Relaxed structures from a DFT study of gaseous La(NH2)3; name: triamidolanthanum

They can include metastable forms and fragments. An ion may have rearranged or come apart. Learned potentials proposed many of the starting structures.

The neutral form of La(NH2)3 (6 H, 1 La and 3 N atoms, singlet), relaxed in ωB97X-D3(BJ):
10
pbc="F F F"
La -0.001 -0.008 -0.003
N 1.71 0.513 -1.476
H 1.618 0.9 -2.409
H 2.706 0.403 -1.319
N 0.495 -0.874 2.087
H -0.163 -1.134 2.815
H 1.416 -1.069 2.466
N -2.205 0.357 -0.613
H -2.543 0.735 -1.492
H -3.033 0.176 -0.055

The cation of La(NH2)3 (6 H, 1 La and 3 N atoms, charge +1, doublet), relaxed in ωB97X-D3(BJ):
10
pbc="F F F"
La 0.656 0.13 -1.269
N -1.336 1.062 -1.539
H -1.736 1.528 -2.347
H -2.047 1.093 -0.814
N 1.228 0.589 0.987
H 1.997 0.221 1.541
H 0.553 0.964 1.65
N 0.293 -1.633 0.267
H 0.974 -2.216 0.745
H -0.581 -1.737 0.78

The anion of La(NH2)3 (6 H, 1 La and 3 N atoms, charge -1, doublet), relaxed in ωB97X-D3(BJ):
10
pbc="F F F"
La 0.028 -0.691 -0.375
N 1.638 0.746 -1.308
H 1.635 1.095 -2.261
H 2.489 1.095 -0.88
N 0.484 -1.048 1.904
H 1.36 -1.387 2.288
H -0.151 -0.949 2.688
N -2.119 0.235 -0.631
H -2.382 1.054 -1.168
H -2.98 -0.15 -0.258
